Relaxed point defects in CuGaSe2 (I-42d)

Each is one defect in a periodic cell, named by the atoms that it adds and removes. Nearby atoms may have rearranged, and its site needn't be the most stable one. Unless it was free, the lattice is the bulk crystal's, which may come from another functional.

One Se vacancy (Cu12Ga12Se23, charge +2), relaxed in r2SCAN:
47
Lattice="2.8046 -8.4139 -5.548 2.8046 8.4139 -5.548 8.4139 -2.8046 5.548" pbc="T T T"
Cu 5.606 -2.942 -8.312
Cu 5.243 3.118 -7.98
Ga 8.754 -0.432 -7.935
Se 4.084 -4.147 -6.914
Se 6.941 -1.509 -6.909
Se 4.206 1.338 -6.947
Ga 5.967 -5.15 -5.96
Cu 2.84 2.793 -5.613
Ga 5.573 5.587 -5.555
Cu 8.411 -2.849 -5.532
Ga 5.624 0.014 -5.507
Ga 11.258 0.008 -5.479
Se 9.813 -1.422 -4.17
Se 7.097 1.373 -4.182
Se 4.203 4.159 -4.177
Se 12.647 -4.274 -4.123
Se 7.04 -4.225 -4.078
Se 4.18 -1.361 -4.139
Cu 8.457 -5.679 -2.766
Ga 11.197 -2.853 -2.796
Ga 5.568 -2.767 -2.765
Cu 8.445 -0.031 -2.768
Cu 2.776 0.05 -2.794
Ga 5.695 2.787 -2.836
Se 9.802 -9.781 -1.409
Se 7.029 -7.003 -1.36
Se 4.223 -4.232 -1.372
Se 9.774 -4.232 -1.4
Se 6.995 -1.363 -1.402
Se 1.425 -1.35 -1.39
Se 4.22 1.41 -1.438
Se 9.843 1.378 -1.42
Se 7.023 4.221 -1.397
Cu 10.85 5.3 -0.313
Cu 5.633 -5.609 0.01
Cu 11.187 -5.497 0.039
Ga 8.385 -2.795 -0.019
Cu 5.643 0.058 -0.04
Ga 8.442 2.781 -0.032
Se 4.234 -1.371 1.303
Se 9.847 -1.396 1.331
Se 9.844 -6.946 1.385
Se 6.963 -4.167 1.386
Se 7.007 1.406 1.36
Ga 8.427 -0.031 2.699
Ga 8.396 -5.554 2.768
Cu 5.575 -2.75 2.769

One Se vacancy (Cu12Ga12Se23, charge -2), loosely relaxed in r2SCAN:
47
Lattice="2.8046 -8.4139 -5.548 2.8046 8.4139 -5.548 8.4139 -2.8046 5.548" pbc="T T T"
Cu 5.641 -2.714 -8.331
Cu 5.511 2.903 -8.071
Se 4.232 -4.184 -7.021
Se 7.061 -1.448 -6.871
Se 4.225 1.351 -6.871
Cu 3.116 -8.068 -5.638
Ga 4.897 -6.304 -5.626
Cu 2.85 -2.853 -5.594
Cu 8.315 -2.976 -5.462
Ga 5.657 -0.124 -5.507
Cu 2.849 2.817 -5.515
Se 6.8 -4.446 -4.263
Se 12.784 -4.057 -4.254
Se 9.802 -1.456 -4.173
Se 7.051 1.387 -4.164
Se 4.24 4.232 -4.15
Se 4.184 -1.457 -4.132
Ga 5.059 -7.87 -2.885
Cu 8.357 -5.565 -2.836
Ga 5.687 -2.919 -2.847
Ga 11.265 -2.818 -2.798
Cu 2.833 0.012 -2.778
Cu 8.442 -0.024 -2.779
Ga 5.604 2.759 -2.749
Se 9.843 -9.785 -1.443
Se 7.082 -7.013 -1.377
Se 9.846 -4.255 -1.428
Se 1.464 -1.389 -1.355
Se 7.021 -1.428 -1.411
Se 4.232 1.359 -1.391
Se 9.866 1.38 -1.403
Se 7.031 4.246 -1.409
Se 4.291 -4.24 -1.318
Ga 8.409 -8.414 -0.016
Cu 5.735 -5.662 0.036
Ga 8.459 -2.812 -0.034
Cu 5.607 -0.062 0
Ga 8.497 2.879 -0.036
Ga 2.925 -2.76 0.072
Se 7.006 1.473 1.29
Se 9.913 -7.067 1.409
Se 7.05 -4.18 1.426
Se 9.833 -1.387 1.382
Se 4.119 -1.252 1.465
Cu 5.565 -2.719 2.725
Ga 8.4 0.121 2.717
Ga 8.496 -5.61 2.782

One Se vacancy (Cu12Ga12Se23, charge +1, atomic moments summing to 0.7 μB), loosely relaxed in r2SCAN:
47
Lattice="2.8046 -8.4139 -5.548 2.8046 8.4139 -5.548 8.4139 -2.8046 5.548" pbc="T T T"
Cu 5.587 -3.045 -8.228
Cu 5.243 3.134 -7.955
Ga 8.812 -0.452 -7.927
Se 6.949 -1.48 -6.926
Se 4.187 1.348 -6.937
Se 3.986 -4.21 -6.827
Ga 6.357 -4.691 -6.366
Cu 2.819 2.795 -5.575
Ga 5.551 5.571 -5.578
Cu 8.314 -2.98 -5.534
Ga 5.618 0.01 -5.514
Ga 11.247 -0.016 -5.463
Se 9.79 -1.488 -4.199
Se 7.13 1.352 -4.211
Se 4.227 4.144 -4.172
Se 12.666 -4.309 -4.097
Se 4.188 -1.364 -4.132
Se 6.953 -4.307 -4.004
Ga 11.201 -2.866 -2.792
Ga 5.616 -2.766 -2.779
Cu 8.468 -0.068 -2.787
Cu 2.794 0.06 -2.782
Ga 5.7 2.694 -2.832
Cu 8.487 -5.645 -2.742
Se 9.772 -9.801 -1.413
Se 7.067 -7.005 -1.353
Se 4.234 -4.213 -1.372
Se 9.78 -4.204 -1.359
Se 1.406 -1.35 -1.401
Se 6.997 -1.343 -1.39
Se 4.219 1.412 -1.431
Se 9.828 1.365 -1.41
Se 7.036 4.181 -1.416
Cu 10.82 5.278 -0.31
Cu 5.638 0.09 -0.059
Cu 5.652 -5.604 -0.007
Ga 8.381 -2.761 -0.007
Ga 8.435 2.77 -0.011
Cu 11.168 -5.491 0.072
Se 4.212 -1.348 1.251
Se 9.818 -6.95 1.408
Se 6.95 -4.152 1.389
Se 9.827 -1.384 1.371
Se 6.981 1.413 1.365
Cu 5.504 -2.716 2.748
Ga 8.413 0.012 2.737
Ga 8.365 -5.558 2.775

One Se vacancy (Cu12Ga12Se23, charge -1, atomic moments summing to 0.8 μB), loosely relaxed in r2SCAN:
47
Lattice="2.8046 -8.4139 -5.548 2.8046 8.4139 -5.548 8.4139 -2.8046 5.548" pbc="T T T"
Cu 5.613 -2.758 -8.345
Cu 5.315 3.011 -8.121
Se 4.207 -4.168 -7.018
Se 7.022 -1.47 -6.902
Se 4.194 1.353 -6.915
Ga 5.203 -5.951 -5.53
Cu 8.361 -2.927 -5.508
Ga 5.64 -0.073 -5.541
Cu 2.822 2.805 -5.537
Cu 3.638 -7.817 -5.1
Se 6.863 -4.37 -4.259
Se 12.75 -4.096 -4.223
Se 4.164 -1.435 -4.173
Se 9.776 -1.432 -4.182
Se 7.04 1.393 -4.175
Se 4.226 4.211 -4.165
Ga 5.171 -8.333 -3.137
Ga 5.632 -2.871 -2.852
Cu 8.319 -5.635 -2.814
Ga 11.228 -2.837 -2.824
Cu 2.817 -0.013 -2.774
Cu 8.425 -0.01 -2.777
Ga 5.614 2.777 -2.754
Se 6.915 -7.092 -1.522
Se 9.791 -4.258 -1.457
Se 4.236 -4.276 -1.41
Se 6.992 -1.411 -1.425
Se 4.209 1.376 -1.401
Se 9.846 1.39 -1.397
Se 7.05 4.226 -1.392
Se 9.982 -9.828 -1.254
Se 1.446 -1.32 -1.276
Ga 8.341 -8.421 -0.092
Cu 11.226 -5.627 -0.074
Cu 5.693 -5.672 -0.028
Ga 2.896 -2.811 0.014
Ga 8.43 -2.804 -0.048
Cu 5.573 -0.04 -0.008
Ga 8.476 2.837 0.014
Se 9.795 -6.984 1.334
Se 6.992 1.414 1.34
Se 7.011 -4.191 1.38
Se 4.23 -1.409 1.446
Se 9.828 -1.41 1.374
Ga 8.452 -5.54 2.822
Cu 5.719 -2.747 2.848
Ga 8.398 0.037 2.755

One Ga vacancy (Cu12Ga11Se24, charge -3), loosely relaxed in r2SCAN:
47
Lattice="2.8046 -8.4139 -5.548 2.8046 8.4139 -5.548 8.4139 -2.8046 5.548" pbc="T T T"
Cu 5.601 -0.008 -11.056
Cu 5.72 -2.761 -8.257
Ga 8.363 -0.126 -8.274
Cu 5.519 2.761 -8.263
Se 4.214 -4.178 -6.931
Se 6.949 -1.3 -6.859
Se 4.251 1.335 -6.863
Cu 8.326 -2.765 -5.624
Cu 2.863 2.777 -5.618
Ga 5.615 5.569 -5.551
Ga 5.623 -5.632 -5.549
Cu 2.839 -2.753 -5.475
Ga 11.175 0.008 -5.544
Cu 8.387 2.729 -5.463
Se 7.009 -4.208 -4.156
Se 4.285 -1.351 -4.24
Se 9.756 -1.398 -4.184
Se 6.93 1.328 -4.243
Se 4.193 4.205 -4.151
Se 4.202 -7.01 -4.143
Se 12.622 -4.204 -4.118
Ga 5.729 2.75 -2.857
Cu 8.416 -5.594 -2.769
Ga 5.475 -2.77 -2.838
Cu 2.855 -0.1 -2.831
Cu 8.368 0.086 -2.827
Ga 11.224 2.79 -2.768
Cu 8.418 5.599 -2.775
Ga 11.258 -2.66 -2.724
Se 9.819 -9.824 -1.385
Se 7.005 -7.004 -1.416
Se 4.213 -4.266 -1.373
Se 9.834 -4.209 -1.402
Se 1.399 -1.389 -1.378
Se 7.011 -1.407 -1.424
Se 4.211 1.396 -1.426
Se 9.809 1.391 -1.377
Se 6.998 4.241 -1.372
Ga 8.416 -2.802 -0.032
Cu 5.63 0.009 -0.043
Ga 8.431 2.85 -0.004
Se 4.248 -1.411 1.35
Se 9.83 -7.016 1.375
Se 7.007 -4.218 1.378
Se 9.845 -1.408 1.378
Se 7.008 1.409 1.377
Ga 8.445 0.003 2.769

One Ga vacancy (Cu12Ga11Se24, charge -2, atomic moments summing to 0.8 μB), loosely relaxed in r2SCAN:
47
Lattice="2.8046 -8.4139 -5.548 2.8046 8.4139 -5.548 8.4139 -2.8046 5.548" pbc="T T T"
Cu 5.609 -0.007 -11.07
Cu 5.704 -2.774 -8.278
Ga 8.363 -0.104 -8.282
Cu 5.525 2.768 -8.28
Se 4.211 -4.175 -6.926
Se 6.95 -1.337 -6.887
Se 4.249 1.37 -6.877
Ga 5.632 -5.628 -5.553
Cu 8.339 -2.771 -5.613
Cu 2.844 2.784 -5.601
Cu 2.839 -2.752 -5.47
Ga 11.184 0.006 -5.544
Cu 8.384 2.73 -5.474
Ga 5.618 5.577 -5.546
Se 4.292 -1.345 -4.253
Se 4.199 -7.004 -4.151
Se 7.011 -4.199 -4.155
Se 9.762 -1.398 -4.172
Se 6.935 1.345 -4.236
Se 12.631 -4.203 -4.13
Se 4.201 4.197 -4.149
Cu 8.411 -5.594 -2.773
Ga 5.474 -2.761 -2.832
Cu 2.86 -0.107 -2.839
Cu 8.361 0.08 -2.83
Ga 5.724 2.746 -2.83
Ga 11.225 2.799 -2.763
Ga 11.259 -2.699 -2.714
Se 9.82 -9.827 -1.386
Se 7.005 -7.001 -1.411
Se 4.214 -4.26 -1.371
Se 9.829 -4.22 -1.395
Se 1.407 -1.385 -1.38
Se 7.011 -1.406 -1.42
Se 4.209 1.385 -1.424
Se 9.805 1.382 -1.385
Se 7.006 4.25 -1.374
Ga 8.412 -2.804 -0.021
Cu 5.627 0.001 -0.04
Ga 8.425 2.843 0.004
Se 9.832 -7.01 1.378
Se 7.002 -4.221 1.378
Se 4.245 -1.407 1.36
Se 9.843 -1.412 1.387
Se 7.002 1.408 1.377
Cu 5.618 -2.815 2.765
Ga 8.439 0.008 2.777

One interstitial Se atom (Cu12Ga12Se25, charge -2), loosely relaxed in r2SCAN:
49
Lattice="2.8046 -8.4139 -5.548 2.8046 8.4139 -5.548 8.4139 -2.8046 5.548" pbc="T T T"
Cu 5.654 -0.038 -11.038
Cu 5.65 -2.816 -8.338
Se 4.204 -4.164 -6.965
Se 4.236 1.387 -7.05
Se 7.048 -1.439 -6.943
Cu 3.118 3.151 -5.958
Cu 8.151 2.701 -5.672
Cu 8.495 -2.85 -5.576
Ga 5.604 -0.003 -5.599
Ga 5.553 -5.55 -5.538
Ga 5.787 5.561 -5.366
Se 12.634 -4.282 -4.182
Se 6.956 -4.097 -4.179
Se 4.163 -1.377 -4.231
Se 9.814 -1.374 -4.186
Se 6.966 1.353 -4.155
Se 4.162 -6.947 -4.129
Se 4.298 4.178 -4.106
Se 9.505 -6.832 -3.962
Cu 2.678 -5.472 -2.869
Ga 11.202 -2.857 -2.854
Ga 5.598 -8.397 -2.798
Ga 5.579 -2.685 -2.787
Cu 8.585 0.165 -2.789
Cu 8.168 -5.434 -2.66
Ga 5.666 2.804 -2.685
Cu 8.437 5.516 -2.648
Cu 3.075 -0.178 -2.496
Se 10.098 1.76 -1.8
Se 4.147 -4.176 -1.493
Se 6.999 -1.211 -1.466
Se 6.915 -6.994 -1.353
Se 9.74 -4.135 -1.428
Se 9.837 -9.827 -1.328
Se 4.225 1.443 -1.292
Se 7.111 4.076 -1.265
Se 1.596 -1.471 -1.077
Cu 11.22 -5.542 -0.137
Ga 8.237 -2.742 -0.057
Ga 8.424 -8.362 -0.012
Cu 5.631 0.046 0.088
Ga 8.581 2.354 0.107
Se 9.439 0.041 0.645
Se 6.609 -4.178 1.09
Se 9.806 -6.842 1.269
Se 4.331 -1.385 1.522
Se 9.38 -2.669 2.006
Ga 8.529 -4.988 2.443
Ga 8.299 0.075 2.723

One interstitial Se atom (Cu12Ga12Se25, charge -1, atomic moments summing to 0.7 μB), loosely relaxed in r2SCAN:
49
Lattice="2.8046 -8.4139 -5.548 2.8046 8.4139 -5.548 8.4139 -2.8046 5.548" pbc="T T T"
Cu 5.598 -2.759 -8.329
Se 4.194 -4.192 -7.014
Se 7.02 -1.386 -6.958
Se 4.25 1.444 -7.027
Cu 3.124 3.158 -5.832
Cu 8.24 2.707 -5.666
Ga 5.582 -5.563 -5.584
Ga 5.587 0.016 -5.585
Cu 2.85 -8.408 -5.518
Cu 8.415 -2.749 -5.536
Ga 5.815 5.542 -5.362
Se 4.165 -1.433 -4.261
Se 4.169 -6.921 -4.162
Se 6.995 -4.155 -4.2
Se 12.62 -4.167 -4.162
Se 9.78 -1.317 -4.161
Se 6.981 1.376 -4.165
Se 4.277 4.23 -4.067
Cu 2.713 -5.471 -2.871
Ga 5.591 -8.36 -2.807
Cu 8.33 -5.493 -2.756
Ga 5.572 -2.759 -2.831
Ga 11.175 -2.766 -2.805
Cu 8.471 0.129 -2.723
Ga 5.639 2.788 -2.719
Cu 8.456 5.612 -2.693
Cu 3.119 -0.301 -2.466
Se 9.916 1.7 -1.581
Se 4.171 -4.206 -1.468
Se 6.942 -1.317 -1.488
Se 6.978 -6.96 -1.415
Se 9.766 -4.141 -1.408
Se 7.003 4.255 -1.354
Se 9.841 -9.775 -1.346
Se 4.238 1.41 -1.33
Se 1.545 -1.523 -1.054
Cu 11.182 -5.617 -0.12
Ga 8.407 -8.344 -0.015
Ga 8.297 -2.75 -0.017
Cu 5.663 0.043 0.034
Ga 8.415 2.796 -0.003
Se 9.522 -0.465 0.536
Se 6.648 -4.192 1.167
Se 9.754 -6.851 1.343
Se 6.896 1.546 1.44
Se 4.324 -1.331 1.483
Se 9.426 -2.667 2.15
Ga 8.448 -5.104 2.588
Ga 8.42 -0.012 2.637

One interstitial Ga atom (Cu12Ga13Se24, charge +3), relaxed in r2SCAN:
49
Lattice="2.8046 -8.4139 -5.548 2.8046 8.4139 -5.548 8.4139 -2.8046 5.548" pbc="T T T"
Cu 5.615 -2.746 -8.31
Cu 5.571 2.78 -8.321
Se 4.159 -4.232 -6.896
Se 6.989 -1.396 -6.949
Se 4.173 1.421 -6.934
Cu 8.356 -2.799 -5.556
Cu 8.397 2.786 -5.574
Ga 5.65 -5.66 -5.525
Ga 5.583 -0.004 -5.535
Ga 11.163 -0.003 -5.525
Se 4.166 -7.009 -4.16
Se 7.058 -4.243 -4.176
Se 12.593 -4.169 -4.22
Se 4.212 -1.445 -4.174
Se 9.757 -1.433 -4.166
Se 7.04 1.382 -4.183
Se 4.284 4.225 -4.219
Ga 5.604 -8.415 -2.813
Cu 8.388 -5.666 -2.781
Ga 5.628 -2.852 -2.789
Cu 2.847 -0.073 -2.781
Cu 8.363 -0.051 -2.796
Ga 5.603 2.729 -2.795
Ga 11.138 -2.795 -2.73
Se 9.747 1.423 -1.461
Se 6.902 4.321 -1.506
Se 6.997 -7.015 -1.401
Se 4.213 -4.266 -1.429
Se 9.8 -4.283 -1.4
Se 1.39 -1.38 -1.409
Se 6.997 -1.412 -1.393
Se 4.216 1.343 -1.401
Se 9.711 -9.945 -1.326
Ga 8.275 2.962 -0.169
Ga 8.362 -2.873 -0.053
Ga 2.894 -2.749 -0.112
Cu 11.195 -5.598 0.027
Cu 11.151 -0.076 -0.016
Cu 0.037 -0.007 0.002
Cu 5.682 0.032 -0.003
Se 4.246 -1.37 1.343
Se 9.842 -7.049 1.363
Se 6.971 -4.244 1.365
Se 9.789 -1.503 1.439
Se 7.056 1.414 1.383
Ga 9.964 1.421 1.38
Ga 8.46 -5.599 2.712
Cu 5.6 -2.803 2.678
Ga 8.302 -0.169 2.909

One interstitial Ga atom (Cu12Ga13Se24, charge +1), relaxed in r2SCAN:
49
Lattice="2.8046 -8.4139 -5.548 2.8046 8.4139 -5.548 8.4139 -2.8046 5.548" pbc="T T T"
Cu 5.653 -2.731 -8.235
Se 4.272 1.398 -6.978
Se 7.057 -1.398 -6.898
Se 4.165 -4.193 -6.822
Cu 2.82 -8.381 -5.56
Cu 2.874 2.678 -5.615
Cu 8.401 2.808 -5.552
Ga 5.631 -5.606 -5.496
Cu 2.786 -2.754 -5.501
Cu 8.439 -2.819 -5.54
Ga 5.615 -0.008 -5.526
Ga 11.201 -0.005 -5.544
Se 4.195 -7.017 -4.16
Se 7.034 -4.173 -4.153
Se 12.628 -4.108 -4.163
Se 9.79 -1.407 -4.16
Se 7.053 1.388 -4.164
Se 4.335 4.19 -4.165
Se 4.174 -1.372 -4.145
Ga 5.624 -8.412 -2.79
Cu 2.833 -5.59 -2.803
Ga 5.608 -2.78 -2.785
Ga 11.188 -2.778 -2.752
Cu 8.417 -0.028 -2.783
Cu 8.333 -5.572 -2.725
Cu 2.797 -0.017 -2.734
Ga 5.668 2.733 -2.731
Se 9.833 1.394 -1.489
Se 9.781 -9.859 -1.386
Se 6.987 -7.003 -1.368
Se 4.224 -4.224 -1.414
Se 9.81 -4.231 -1.394
Se 1.373 -1.392 -1.394
Se 7.001 -1.367 -1.389
Se 4.184 1.392 -1.384
Se 7.015 4.233 -1.397
Ga 2.852 -2.762 -0.072
Ga 8.372 -2.837 -0.043
Cu 5.588 -0.004 -0.014
Ga 8.348 2.808 0.009
Se 9.85 -7.022 1.359
Se 6.969 -4.208 1.368
Se 9.798 -1.501 1.4
Se 4.226 -1.409 1.38
Se 6.823 1.445 1.406
Ga 10.081 1.38 1.376
Ga 8.433 -5.601 2.696
Cu 5.603 -2.811 2.749
Ga 8.301 0.007 2.781

Se in place of one Cu atom (Cu11Ga12Se25, charge +1), loosely relaxed in r2SCAN:
48
Lattice="2.8046 -8.4139 -5.548 2.8046 8.4139 -5.548 8.4139 -2.8046 5.548" pbc="T T T"
Cu 5.522 -2.795 -8.346
Ga 8.432 -0.097 -8.264
Cu 5.511 2.817 -8.246
Se 6.977 -1.464 -6.954
Se 4.179 -4.177 -6.925
Se 4.158 1.379 -6.922
Ga 5.689 -5.517 -5.595
Cu 8.417 -2.783 -5.554
Ga 5.628 0.007 -5.573
Cu 8.408 2.77 -5.509
Ga 5.647 5.486 -5.479
Ga 11.103 0.017 -5.445
Se 4.24 -1.439 -4.224
Se 7.079 -4.184 -4.14
Se 12.541 -4.22 -4.137
Se 9.738 -1.417 -4.099
Se 7.015 1.387 -4.139
Se 4.148 4.186 -4.131
Se 4.291 -6.839 -4.047
Cu 2.945 0.051 -2.916
Cu 8.401 -5.624 -2.752
Ga 5.616 -2.816 -2.773
Ga 5.602 2.795 -2.76
Ga 11.149 2.751 -2.762
Cu 8.356 5.592 -2.777
Ga 11.165 -2.878 -2.745
Cu 8.381 0.004 -2.721
Se 1.696 -1.585 -1.602
Se 9.638 -9.688 -1.485
Se 6.976 -7.002 -1.38
Se 4.229 -4.29 -1.387
Se 6.979 -1.396 -1.363
Se 4.206 1.376 -1.383
Se 6.982 4.223 -1.381
Se 9.766 -4.259 -1.335
Se 9.786 1.375 -1.338
Se 0.532 0.428 -0.475
Cu 11.191 -5.635 0.019
Ga 8.382 -2.814 0.014
Cu 5.6 0.001 -0.006
Cu 11.208 -0.023 0.011
Ga 8.373 2.82 0.035
Se 9.797 -7.032 1.394
Se 6.969 -4.213 1.419
Se 4.215 -1.411 1.363
Se 9.808 -1.415 1.394
Se 6.946 1.408 1.374
Ga 8.418 0.052 2.73

Se in place of one Ga atom (Cu12Ga11Se25, charge +1), loosely relaxed in r2SCAN:
48
Lattice="2.8046 -8.4139 -5.548 2.8046 8.4139 -5.548 8.4139 -2.8046 5.548" pbc="T T T"
Cu 5.594 0.005 -11.068
Cu 5.627 -2.854 -8.354
Se 7.127 -1.57 -7.055
Se 4.099 1.581 -7.046
Se 4.204 -4.194 -6.936
Ga 5.607 -5.616 -5.553
Cu 8.443 -2.822 -5.551
Se 5.598 -0.023 -5.596
Ga 11.209 -0.011 -5.564
Cu 2.801 -2.822 -5.538
Se 4.192 -7.016 -4.159
Se 7.034 -4.218 -4.168
Se 9.77 -1.389 -4.171
Se 4.209 4.185 -4.187
Se 12.641 -4.208 -4.144
Se 7.13 1.489 -4.072
Se 4.061 -1.506 -4.036
Ga 5.658 -8.412 -2.822
Cu 2.811 -5.583 -2.81
Cu 8.417 -5.608 -2.766
Ga 11.184 -2.806 -2.805
Cu 8.433 0.015 -2.755
Ga 5.629 -2.849 -2.746
Cu 2.758 -0.003 -2.735
Ga 5.598 2.824 -2.732
Se 9.815 -9.845 -1.38
Se 7.008 -6.995 -1.391
Se 4.2 -4.248 -1.375
Se 9.823 -4.225 -1.387
Se 1.378 -1.383 -1.354
Se 7.013 -1.386 -1.396
Se 4.206 1.373 -1.385
Se 9.806 1.399 -1.376
Se 7.038 4.233 -1.387
Cu 5.626 -5.601 0.015
Ga 2.82 -2.797 -0.007
Ga 8.42 -2.802 -0.011
Cu 5.626 0.003 -0.008
Cu 11.175 0.005 0.007
Ga 8.403 2.806 0.025
Se 9.814 -7.011 1.375
Se 7.005 -4.199 1.387
Se 4.262 -1.415 1.367
Se 9.819 -1.401 1.399
Se 6.982 1.402 1.394
Ga 8.416 -5.604 2.781
Cu 5.629 -2.806 2.771
Ga 8.395 0.001 2.784

Cu in place of one Se atom (Cu13Ga12Se23, charge +1), relaxed in r2SCAN:
48
Lattice="2.8046 -8.4139 -5.548 2.8046 8.4139 -5.548 8.4139 -2.8046 5.548" pbc="T T T"
Cu 5.66 -2.828 -8.262
Cu 5.439 2.969 -8.185
Se 4.23 -4.199 -6.924
Se 7.046 -1.407 -6.938
Se 4.244 1.385 -6.947
Cu 8.429 -2.826 -5.561
Cu 2.839 2.798 -5.556
Ga 5.655 -0.027 -5.521
Ga 5.65 5.599 -5.508
Ga 5.485 -5.732 -5.441
Se 7.001 -4.227 -4.207
Se 4.191 -1.399 -4.166
Se 9.801 -1.4 -4.173
Se 4.206 4.195 -4.15
Cu 3.903 -7.008 -4.148
Se 12.676 -4.24 -4.107
Se 7.042 1.41 -4.143
Ga 5.498 -8.307 -2.887
Cu 8.387 -5.601 -2.809
Ga 5.644 -2.797 -2.804
Ga 11.215 -2.803 -2.788
Cu 2.847 0.022 -2.78
Cu 8.427 0.002 -2.77
Ga 5.609 2.794 -2.739
Se 9.853 -9.795 -1.391
Se 6.991 -6.987 -1.427
Se 4.247 -4.226 -1.393
Se 9.818 -4.23 -1.421
Se 1.465 -1.376 -1.378
Se 7.016 -1.371 -1.392
Se 9.858 1.375 -1.403
Se 7.046 4.231 -1.389
Se 4.192 1.387 -1.348
Cu 11.245 -5.586 -0.056
Cu 11.057 5.453 -0.139
Ga 8.38 -8.408 -0.03
Cu 5.637 -5.623 0.006
Ga 8.435 -2.786 -0.028
Cu 5.611 -0.002 0.002
Ga 8.444 2.789 -0.021
Se 9.858 -6.993 1.325
Se 7.017 -4.191 1.374
Se 4.226 -1.374 1.413
Se 9.866 -1.405 1.372
Se 7.012 1.416 1.373
Ga 8.467 0.034 2.737
Ga 8.438 -5.587 2.777
Cu 5.645 -2.789 2.766

Cu in place of one Se atom (Cu13Ga12Se23, charge -1), relaxed in r2SCAN:
48
Lattice="2.8046 -8.4139 -5.548 2.8046 8.4139 -5.548 8.4139 -2.8046 5.548" pbc="T T T"
Cu 5.743 -2.695 -8.396
Ga 8.032 0.093 -8.296
Cu 5.485 2.908 -8.14
Se 4.203 -4.009 -7.122
Se 4.251 1.343 -6.888
Se 7.068 -1.58 -6.752
Ga 5.198 -5.688 -5.581
Cu 2.835 -2.789 -5.587
Ga 5.669 -0.104 -5.496
Cu 2.858 2.796 -5.536
Cu 8.492 -2.969 -5.415
Cu 3.972 -7.015 -4.164
Se 6.937 -4.324 -4.197
Se 12.706 -4.144 -4.207
Se 7.056 1.389 -4.155
Se 4.251 4.218 -4.179
Se 4.178 -1.418 -4.12
Se 9.833 -1.426 -4.135
Cu 8.363 -5.622 -2.77
Ga 5.669 -2.856 -2.819
Ga 11.248 -2.824 -2.769
Cu 8.434 -0.016 -2.764
Cu 2.868 0.072 -2.764
Ga 5.62 2.776 -2.749
Se 9.833 -9.743 -1.455
Se 7.012 -7.065 -1.396
Se 4.273 -4.244 -1.365
Se 9.801 -4.229 -1.413
Se 1.489 -1.376 -1.394
Se 6.989 -1.375 -1.387
Se 9.879 1.373 -1.404
Se 4.186 1.464 -1.357
Se 7.074 4.232 -1.413
Ga 8.402 -8.403 -0.004
Cu 5.691 -5.663 0.003
Ga 2.907 -2.784 0.043
Ga 8.431 -2.775 -0.025
Cu 5.542 -0.012 -0.01
Ga 8.462 2.813 -0.029
Se 6.975 1.444 1.315
Se 9.906 -7.032 1.365
Se 7.038 -4.202 1.387
Se 9.844 -1.379 1.383
Se 4.167 -1.332 1.459
Cu 5.633 -2.76 2.723
Ga 8.433 0.12 2.716
Ga 8.484 -5.602 2.769
Cu 8.312 -2.861 5.306

Cu in place of one Se atom (Cu13Ga12Se23, charge -3), loosely relaxed in r2SCAN:
48
Lattice="2.8046 -8.4139 -5.548 2.8046 8.4139 -5.548 8.4139 -2.8046 5.548" pbc="T T T"
Cu 5.696 -2.72 -8.338
Ga 7.715 0.649 -7.934
Se 4.24 -4.117 -7.035
Se 4.218 1.364 -6.857
Se 6.99 -1.455 -6.755
Ga 5.359 -5.769 -5.466
Cu 13.859 -2.662 -5.472
Ga 11.348 -0.094 -5.502
Cu 2.756 -2.995 -5.449
Cu 8.427 -2.863 -5.431
Ga 5.509 -0.092 -5.428
Cu 5.048 -8.108 -4.788
Se 7.041 1.388 -4.18
Se 4.235 4.271 -4.212
Se 6.985 -4.259 -4.124
Se 12.602 -4.165 -4.12
Se 4.095 -1.464 -4.05
Se 9.828 -1.436 -4.092
Cu 3.567 -6.447 -3.934
Ga 5.657 2.86 -2.838
Cu 8.387 -5.6 -2.708
Ga 5.633 -2.84 -2.729
Cu 2.806 0.088 -2.704
Cu 8.505 0.082 -2.742
Ga 11.195 -2.833 -2.636
Se 9.813 -9.844 -1.542
Se 4.148 -4.236 -1.462
Se 4.279 1.518 -1.455
Se 7.023 -1.329 -1.422
Se 9.897 1.517 -1.425
Se 7.014 4.282 -1.393
Se 7.101 -7.063 -1.275
Se 9.793 -4.275 -1.251
Se 1.412 -1.153 -1.171
Cu 5.603 -5.611 -0.083
Ga 8.317 -2.78 0.026
Ga 2.895 -2.733 -0.032
Cu 5.574 0.021 -0.04
Cu 11.208 0.036 -0.035
Ga 8.438 2.809 -0.04
Se 6.809 -4.068 1.332
Se 10.268 -7.619 1.421
Se 9.818 -1.375 1.365
Se 4.042 -1.184 1.38
Se 6.961 1.446 1.365
Ga 8.735 -5.495 2.516
Cu 5.445 -2.671 2.707
Ga 8.433 0.084 2.737

Cu in place of one Se atom (Cu13Ga12Se23, charge -2, atomic moments summing to 0.7 μB), loosely relaxed in r2SCAN:
48
Lattice="2.8046 -8.4139 -5.548 2.8046 8.4139 -5.548 8.4139 -2.8046 5.548" pbc="T T T"
Cu 5.717 -2.69 -8.345
Ga 7.693 0.712 -7.875
Se 4.246 -4.105 -7.055
Se 4.263 1.381 -6.897
Se 7.011 -1.435 -6.76
Cu 2.842 2.802 -5.569
Ga 5.284 -5.77 -5.492
Cu 2.792 -2.935 -5.514
Ga 11.301 -0.047 -5.511
Cu 8.425 -2.879 -5.444
Ga 5.525 -0.088 -5.435
Cu 5.015 -8.095 -4.714
Se 6.946 -4.279 -4.171
Se 12.654 -4.135 -4.154
Se 7.033 1.382 -4.152
Se 4.233 4.262 -4.2
Se 4.104 -1.456 -4.063
Se 9.828 -1.431 -4.109
Cu 3.488 -6.393 -3.873
Cu 8.377 -5.579 -2.754
Ga 5.627 2.836 -2.807
Ga 5.637 -2.85 -2.748
Ga 11.229 -2.808 -2.674
Cu 8.46 0.027 -2.747
Cu 2.804 0.071 -2.713
Se 9.806 -9.8 -1.528
Se 4.192 -4.257 -1.437
Se 7.015 -1.367 -1.391
Se 9.86 1.435 -1.389
Se 4.236 1.493 -1.419
Se 7.022 4.284 -1.414
Se 7.103 -7.025 -1.3
Se 9.815 -4.258 -1.318
Se 1.401 -1.259 -1.266
Cu 11.117 -11.045 0.006
Cu 5.628 -5.623 -0.026
Ga 2.906 -2.769 -0.029
Ga 8.385 -2.795 0.014
Cu 5.569 0.009 -0.028
Ga 8.435 2.85 -0.025
Se 6.964 1.457 1.345
Se 10.148 -7.399 1.43
Se 6.959 -4.167 1.386
Se 9.834 -1.376 1.37
Se 4.03 -1.196 1.374
Ga 8.596 -5.624 2.715
Cu 5.522 -2.713 2.684
Ga 8.432 0.098 2.721
